Relaxed crystal structures

Sr5Ti2N6 (C2/c), relaxed in r2SCAN:
{"group": "C2/c", "cell": {"a": 10.581, "b": 6.826, "c": 13.593, "beta": 101.83}, "sites": [["Sr", "4e", 0, 0.1426, 0.25], ["Sr", "8f", 0.0402, 0.2371, 0.0012], ["Sr", "8f", 0.1559, 0.3812, 0.7213], ["Ti", "8f", 0.224, 0.3905, 0.4285], ["N", "8f", 0.0555, 0.4847, 0.3761], ["N", "8f", 0.1479, 0.0261, 0.6444], ["N", "8f", 0.2121, 0.1044, 0.4266]]}

Al5C3N (P63mc), relaxed in r2SCANh:
{"group": "P6_3mc", "cell": {"a": 3.283, "c": 21.64}, "sites": [["Al", "2a", 0, 0, 0], ["Al", "2a", 0, 0, 0.1883], ["Al", "2b", "1/3", "2/3", 0.0845], ["Al", "2b", "1/3", "2/3", 0.3028], ["Al", "2b", "1/3", "2/3", 0.8946], ["C", "2a", 0, 0, 0.0985], ["C", "2a", 0, 0, 0.3454], ["C", "2b", "1/3", "2/3", 0.9816], ["N", "2b", "1/3", "2/3", 0.2179]]}
